Relaxed surfaces of Y3Si6N11 (P4bm)

Miller indices refer to the conventional cell with roughly a = 9.9 Å, c = 4.8 Å. A slab's termination, or an adsorbate's site, needn't be the most stable one. Unless it was free, the lattice is the bulk crystal's, which may come from another functional.

A (110) slab (44 N, 24 Si and 12 Y atoms), relaxed in r2SCAN+rVV10 with the first 32 atoms held:
80
Lattice="4.8365 0 0 0 13.9688 0 0 0 29.2688" pbc="T T F"
N 0.966 7.993 12.525
N 0.966 12.961 12.525
Si 2.685 7.888 12.623
Si 2.685 13.065 12.623
N 3.276 0.708 12.809
Si 0.325 3.492 12.805
N 3.276 6.276 12.809
N 3.471 3.492 13.251
N 0.966 2.109 13.626
N 0.966 4.875 13.626
Si 2.685 2.011 13.731
Si 2.685 4.973 13.731
Y 0.064 10.477 13.688
N 3.276 8.81 13.926
N 3.276 12.143 13.926
Y 4.826 0 14.634
Y 4.826 6.984 14.634
N 3.276 1.826 15.343
N 3.276 5.159 15.343
Si 2.685 8.995 15.538
Si 2.685 11.958 15.538
Y 0.064 3.492 15.58
N 0.966 9.093 15.643
N 0.966 11.86 15.643
N 3.471 10.477 16.017
N 3.276 7.693 16.46
Si 0.325 10.477 16.464
N 3.276 13.26 16.46
Si 2.685 0.904 16.645
Si 2.685 6.081 16.645
N 0.966 1.008 16.743
N 0.966 5.976 16.743
Y 0.21 13.822 7.992
N 3.57 12.325 8.219
N 3.065 9.209 8.374
Y 0.097 10.04 8.546
N 0.886 2.032 8.739
Si 2.505 2.092 9.038
N 3.328 3.558 8.967
N 0.839 4.926 8.972
Si 2.454 5.064 9.002
N 3.346 0.735 9.399
Si 0.192 3.469 9.444
N 3.196 6.431 9.402
Si 2.642 8.1 9.548
Si 2.819 12.988 9.579
N 0.927 8.143 9.794
N 1.105 12.968 9.804
Y 0.029 6.19 10.963
N 0.372 3.288 11.125
N 3.464 8.366 11.144
Si 0.353 12.126 11.138
N 3.525 12.647 11.122
Si 0.303 8.852 11.196
Y 0.139 0.937 11.314
N 0.486 10.501 11.254
N 0.486 3.517 18.014
Y 0.139 7.922 17.955
N 3.464 1.381 18.125
Si 0.303 1.867 18.072
Si 0.353 5.142 18.131
N 3.525 5.662 18.147
N 0.372 10.272 18.144
Y 0.029 13.175 18.305
N 0.927 1.159 19.475
N 1.105 5.984 19.465
Si 2.642 1.115 19.72
Si 2.819 6.003 19.69
Si 0.192 10.453 19.824
N 3.346 7.72 19.87
N 3.196 13.415 19.867
Si 2.505 9.076 20.231
N 3.328 10.542 20.302
N 0.839 11.91 20.296
Si 2.454 12.048 20.266
N 0.886 9.016 20.529
Y 0.097 3.055 20.723
N 3.065 2.224 20.894
N 3.57 5.341 21.049
Y 0.21 6.838 21.277

A (111) slab (66 N, 36 Si and 18 Y atoms), relaxed in r2SCAN+rVV10 with the first 43 atoms held:
120
Lattice="10.998 0 0 2.127 10.7904 0 0 0 26.9546" pbc="T T F"
Y 5.099 8.713 11.352
N 3.878 1.398 11.626
N 8.684 8.93 11.626
Si 4.86 2.826 11.823
Si 10.275 9.617 11.823
N 10.056 1.955 12.129
Si 9.981 3.685 12.069
N 8.299 4.092 12.129
N 3.694 3.954 12.415
N 11.156 8.255 12.415
Si 3.712 5.655 12.454
Si 1.831 7.944 12.454
N 1.736 0.122 12.756
Y 1.77 2.68 12.802
N 2.122 6.265 12.827
Y 9.534 6.614 12.802
N 7.018 7.075 12.756
Si 3.418 0.442 13.016
Si 7.657 8.664 13.016
N 8.13 0.005 13.051
N 6.013 2.58 13.051
N 10.961 4.49 13.158
N 6.525 9.885 13.158
Si 9.296 1.204 13.483
Si 7.414 3.492 13.483
N 4.594 6.14 13.857
N 2.477 8.715 13.857
Si 1.095 5.421 13.962
Si 6.267 6.322 14.113
Si 2.979 10.321 14.113
Y 6.206 0.581 14.251
N 3.493 1.567 14.331
N 8.775 8.519 14.331
N 8.314 2.314 14.402
N 10.448 0.465 14.493
N 6.913 4.766 14.493
Y 4.622 3.8 14.728
Y 11.184 9.195 14.728
N 2.213 4.549 14.957
N 11.454 6.686 14.957
Y 2.972 6.964 15.328
N 6.557 7.181 15.603
N 3.878 10.44 15.603
N 5.738 3.191 7.63
N 10.803 10.407 7.63
Si 10.082 0.341 8.032
Si 6.72 4.431 8.032
N 5.759 5.813 8.031
N 2.381 9.922 8.031
N 1.415 3.756 8.337
N 10.522 6.057 8.337
Si 11.975 5.324 8.5
Y 3.788 4.188 8.643
Y 11.404 8.302 8.643
Si 5.767 7.28 8.726
Si 3.822 9.646 8.726
N 4.278 8.038 8.82
N 10.305 1.698 8.944
N 3.836 1.941 8.881
N 8.095 4.387 8.944
N 2.213 6.34 8.878
N 9.209 8.783 8.881
Si 5.528 2.125 8.98
Si 9.716 10.408 8.98
N 6.697 0.985 9.299
Si 11.447 2.896 9.459
Si 9.49 5.276 9.459
N 6.734 7.864 9.901
N 4.583 10.482 9.901
Si 3.187 7.141 9.956
Si 2.955 1.329 10.148
Si 8.437 8.037 10.148
Y 8.281 2.287 10.281
N 5.649 3.345 10.357
N 10.381 4.014 10.352
N 10.937 10.291 10.357
N 1.488 2.137 10.572
N 8.947 6.442 10.572
Y 0.114 0.2 10.929
Y 6.78 5.468 10.929
N 4.332 6.312 10.945
N 2.595 8.425 10.945
Si 2.736 1.064 15.795
Si 8.136 7.874 15.795
Si 7.843 1.927 16.079
N 7.963 0.204 16.179
N 6.176 2.378 16.179
N 1.58 2.213 16.358
Si 1.554 3.905 16.414
Si 10.694 6.165 16.414
N 9.039 6.518 16.358
N 10.982 4.508 16.761
N 5.018 5.297 16.831
N 12.73 9.295 16.831
Y 10.643 0.967 16.865
Y 7.442 4.86 16.865
N 3.914 0.874 16.974
N 4.218 7.989 16.992
N 8.177 9.067 16.974
N 8.827 2.736 17.142
Si 5.559 6.976 17.077
Si 3.483 9.5 17.077
Si 5.307 1.707 17.57
Si 9.263 10.272 17.57
N 2.47 4.483 17.814
N 11.438 6.952 17.814
Si 4.127 4.338 17.861
Si 11.617 8.605 17.861
Si 9.912 3.628 18.027
Y 6.35 9.741 18.105
N 6.674 7.089 18.329
N 3.811 10.572 18.329
N 6.049 0.452 18.444
Y 2.255 1.901 18.619
N 4.608 2.942 18.559
Y 8.863 7.24 18.619
N 10.34 9.347 18.559
N 11.188 2.815 18.821
N 9.362 5.038 18.821
Y 11.7 5.098 19.093

A (111) slab (110 N, 60 Si and 30 Y atoms), relaxed in r2SCAN+rVV10 with the first 78 atoms held:
200
Lattice="10.998 0 0 2.127 10.7904 0 0 0 34.9071" pbc="T T F"
N 4.594 6.14 13.857
N 2.477 8.715 13.857
Si 1.095 5.421 13.962
Si 6.267 6.322 14.113
Si 2.979 10.321 14.113
Y 6.206 0.581 14.251
N 3.493 1.567 14.331
N 8.775 8.519 14.331
N 8.314 2.314 14.402
N 10.448 0.465 14.493
N 6.913 4.766 14.493
Y 4.622 3.8 14.728
Y 11.184 9.195 14.728
N 2.213 4.549 14.957
N 11.454 6.686 14.957
Y 2.972 6.964 15.328
N 6.557 7.181 15.603
N 3.878 10.44 15.603
Si 2.733 1.077 15.799
Si 8.148 7.868 15.799
Si 7.854 1.936 16.045
N 7.929 0.207 16.105
N 6.172 2.344 16.105
N 1.567 2.205 16.391
Si 1.585 3.907 16.43
Si 10.702 6.195 16.43
N 9.029 6.506 16.391
N 4.891 5.326 16.732
N 12.734 9.164 16.732
Y 10.641 0.932 16.778
N 10.993 4.517 16.803
Y 7.407 4.865 16.778
N 3.886 0.831 17.027
Si 5.53 6.915 16.992
N 8.13 9.047 17.027
Si 3.418 9.484 16.992
N 8.834 2.742 17.134
N 4.398 8.137 17.134
Si 5.288 1.744 17.459
Si 9.296 10.246 17.459
N 2.467 4.391 17.834
N 11.348 6.966 17.834
Si 9.966 3.672 17.939
Si 4.14 4.573 18.089
Si 11.85 8.572 18.089
Y 6.206 9.623 18.227
N 6.648 6.771 18.307
N 3.493 10.608 18.307
N 6.187 0.565 18.378
N 4.786 3.017 18.47
N 10.448 9.507 18.47
Y 2.495 2.051 18.704
Y 9.057 7.446 18.704
N 11.084 2.801 18.934
N 9.327 4.938 18.934
Y 11.843 5.216 19.305
N 4.43 5.432 19.579
N 1.751 8.691 19.579
Si 6.021 6.12 19.776
Si 2.733 10.119 19.776
Si 5.727 0.187 20.022
N 4.045 0.595 20.082
N 7.929 9.249 20.082
N 10.438 0.457 20.367
Si 10.456 2.158 20.406
Si 8.575 4.446 20.406
N 6.902 4.758 20.367
N 2.764 3.578 20.708
N 10.607 7.415 20.708
N 8.866 2.768 20.78
Y 5.281 3.117 20.754
Y 10.641 9.973 20.754
Si 3.403 5.166 20.968
N 6.003 7.298 21.003
Si 12.289 7.735 20.968
N 3.886 9.873 21.003
N 6.707 0.993 21.111
N 2.271 6.388 21.111
N 5.713 3.202 7.616
N 10.809 10.381 7.616
Si 10.074 0.328 8.054
Si 6.706 4.425 8.054
N 5.771 5.812 8.143
N 2.382 9.933 8.143
N 1.416 3.753 8.33
N 10.518 6.059 8.33
Si 11.967 5.317 8.517
Y 3.775 4.186 8.667
Y 11.399 8.289 8.667
Si 5.752 7.298 8.806
N 4.249 8.014 8.776
Si 3.837 9.627 8.806
N 10.286 1.708 8.932
N 3.824 1.923 8.893
Si 5.515 2.113 8.95
N 8.101 4.366 8.932
N 2.196 6.326 8.932
N 9.188 8.776 8.893
Si 9.702 10.397 8.95
N 6.693 0.982 9.262
Si 11.448 2.885 9.444
Si 9.48 5.279 9.444
Si 3.2 7.152 9.963
N 6.698 7.897 9.988
N 4.608 10.439 9.988
Si 2.949 1.301 10.164
Si 8.41 8.037 10.164
Y 8.273 2.28 10.258
N 5.659 3.338 10.331
N 10.382 4.014 10.318
N 10.932 10.302 10.331
N 1.479 2.126 10.573
N 8.935 6.435 10.573
Y 0.119 0.203 10.918
Y 6.785 5.472 10.918
N 4.341 6.322 10.959
N 2.607 8.431 10.959
N 3.856 1.422 11.649
Y 5.047 8.671 11.616
N 8.703 8.903 11.649
Si 4.876 2.837 11.787
Si 10.289 9.63 11.787
Si 9.987 3.69 12.008
N 10.043 1.959 12.128
N 8.3 4.079 12.128
N 3.694 3.963 12.385
Si 3.713 5.654 12.447
Si 1.83 7.944 12.447
N 11.165 8.253 12.385
N 1.753 0.08 12.753
Y 1.792 2.698 12.837
N 2.125 6.268 12.803
Y 9.556 6.631 12.837
N 6.98 7.1 12.753
N 8.136 0 13.041
Si 3.431 0.459 13.021
N 6.009 2.588 13.041
Si 7.676 8.672 13.021
N 10.985 4.51 13.082
N 6.513 9.875 13.154
Si 9.286 1.205 13.492
Si 7.414 3.482 13.492
Si 7.167 8.5 21.456
Si 5.29 10.783 21.456
N 11.346 2.626 21.807
N 9.206 5.229 21.807
Si 7.846 1.929 21.914
Si 2.018 2.828 22.088
Si 9.728 6.828 22.088
N 4.536 5.027 22.249
N 12.372 8.873 22.249
Y 4.059 7.858 22.318
N 6.172 9.595 22.374
N 2.67 1.271 22.458
N 8.326 7.769 22.458
Y 0.406 0.273 22.671
Y 6.909 5.741 22.671
N 8.978 1.045 22.877
N 7.197 3.211 22.877
Y 9.737 3.485 23.277
N 2.286 3.723 23.54
N 10.657 6.918 23.54
Si 3.884 4.394 23.724
Si 11.624 8.356 23.724
Si 5.734 9.235 24.052
N 5.847 7.513 24.151
N 4.066 9.679 24.151
Si 8.317 0.412 24.337
Si 6.448 2.685 24.337
N 4.788 3.038 24.294
N 10.469 9.505 24.294
N 6.747 1.026 24.695
Y 3.211 1.368 24.811
N 0.813 1.805 24.812
N 8.491 5.844 24.812
Y 8.526 8.281 24.811
N 3.93 5.604 24.884
N 1.823 8.167 24.884
Si 1.317 3.495 25.037
N 10.956 4.486 24.963
Si 10.247 6.011 25.037
N 6.72 10.046 25.105
Si 5.013 6.782 25.531
Si 3.188 9.002 25.531
N 9.237 0.997 25.732
N 7.2 3.474 25.732
Si 10.891 0.845 25.808
Si 7.371 5.127 25.808
Si 5.685 0.153 25.978
Y 2.098 6.246 26.058
N 2.436 3.651 26.281
N 10.616 7.079 26.281
N 3.926 7.749 26.41
N 6.082 5.846 26.514
N 2.477 10.232 26.514
Y 4.628 3.759 26.555
Y 11.146 9.208 26.555
N 5.135 1.564 26.764
N 9.09 10.131 26.764
Y 7.481 1.63 27.015

A (110) slab (66 N, 36 Si and 18 Y atoms), relaxed in r2SCAN+rVV10 with the first 52 atoms held:
120
Lattice="4.8365 0 0 0 13.9688 0 0 0 36.2532" pbc="T T F"
Si 2.685 2.011 13.731
Si 2.685 4.973 13.731
Y 0.064 10.477 13.688
N 3.276 8.81 13.926
N 3.276 12.143 13.926
Y 4.826 0 14.634
Y 4.826 6.984 14.634
N 3.276 1.826 15.343
N 3.276 5.159 15.343
Si 2.685 8.995 15.538
Si 2.685 11.958 15.538
Y 0.064 3.492 15.58
N 0.966 9.093 15.643
N 0.966 11.86 15.643
N 3.471 10.477 16.017
N 3.276 7.693 16.46
Si 0.325 10.477 16.464
N 3.276 13.26 16.46
Si 2.685 0.904 16.645
Si 2.685 6.081 16.645
N 0.966 1.008 16.743
N 0.966 5.976 16.743
N 3.471 1.383 18.127
Si 0.325 1.829 18.127
N 0.498 3.492 18.127
Si 0.325 5.155 18.127
N 3.471 5.601 18.127
Y 0.064 7.93 18.127
N 0.498 10.477 18.127
Y 0.064 13.023 18.127
N 0.966 1.008 19.51
N 0.966 5.976 19.51
Si 2.685 0.904 19.608
Si 2.685 6.081 19.608
N 3.276 7.693 19.793
Si 0.325 10.477 19.789
N 3.276 13.26 19.793
N 3.471 10.477 20.236
N 0.966 9.093 20.611
N 0.966 11.86 20.611
Y 0.064 3.492 20.673
Si 2.685 8.995 20.715
Si 2.685 11.958 20.715
N 3.276 1.826 20.91
N 3.276 5.159 20.91
Y 4.826 0 21.619
Y 4.826 6.984 21.619
N 3.276 8.81 22.327
N 3.276 12.143 22.327
Si 2.685 2.011 22.523
Si 2.685 4.973 22.523
Y 0.064 10.477 22.565
Y 0.251 13.804 7.995
N 3.622 12.297 8.231
N 3.054 9.203 8.385
Y 0.089 10.032 8.572
N 0.903 2.02 8.752
N 3.339 3.55 8.922
N 0.848 4.92 8.933
Si 2.527 2.08 9.014
Si 2.463 5.056 8.974
N 3.37 0.723 9.37
Si 0.198 3.469 9.418
N 3.199 6.421 9.395
Si 2.643 8.089 9.558
Si 2.86 12.975 9.576
N 0.933 8.125 9.83
N 1.149 12.948 9.804
Y 0.027 6.177 10.949
N 0.335 3.325 11.103
N 3.465 8.357 11.149
Si 0.4 12.125 11.15
N 3.572 12.651 11.121
Si 0.307 8.839 11.231
Y 0.174 0.947 11.319
N 0.498 10.494 11.273
N 1.016 12.987 12.524
Si 2.677 7.875 12.622
N 0.955 7.995 12.587
Si 2.727 13.064 12.612
N 3.288 0.718 12.793
Si 0.291 3.503 12.779
N 3.273 6.259 12.793
N 3.459 3.486 13.263
N 0.963 2.076 13.561
N 0.971 4.829 13.635
N 0.971 4.829 22.618
N 0.963 2.076 22.692
N 3.459 3.486 22.991
N 3.288 0.718 23.461
Si 0.291 3.503 23.474
N 3.273 6.259 23.46
Si 2.677 7.875 23.631
Si 2.727 13.064 23.642
N 0.955 7.995 23.666
N 1.016 12.987 23.729
Y 0.174 0.947 24.934
Si 0.307 8.839 25.022
N 0.498 10.494 24.98
N 3.465 8.357 25.104
Si 0.4 12.125 25.104
N 3.572 12.651 25.133
N 0.335 3.325 25.15
Y 0.027 6.177 25.304
N 0.933 8.125 26.423
N 1.149 12.948 26.449
Si 2.643 8.089 26.695
Si 2.86 12.975 26.677
Si 0.198 3.469 26.835
N 3.37 0.723 26.884
N 3.199 6.421 26.859
Si 2.527 2.08 27.239
N 3.339 3.55 27.331
N 0.848 4.92 27.32
Si 2.463 5.056 27.279
N 0.903 2.02 27.501
Y 0.089 10.032 27.682
N 3.054 9.203 27.868
N 3.622 12.297 28.022
Y 0.251 13.804 28.258
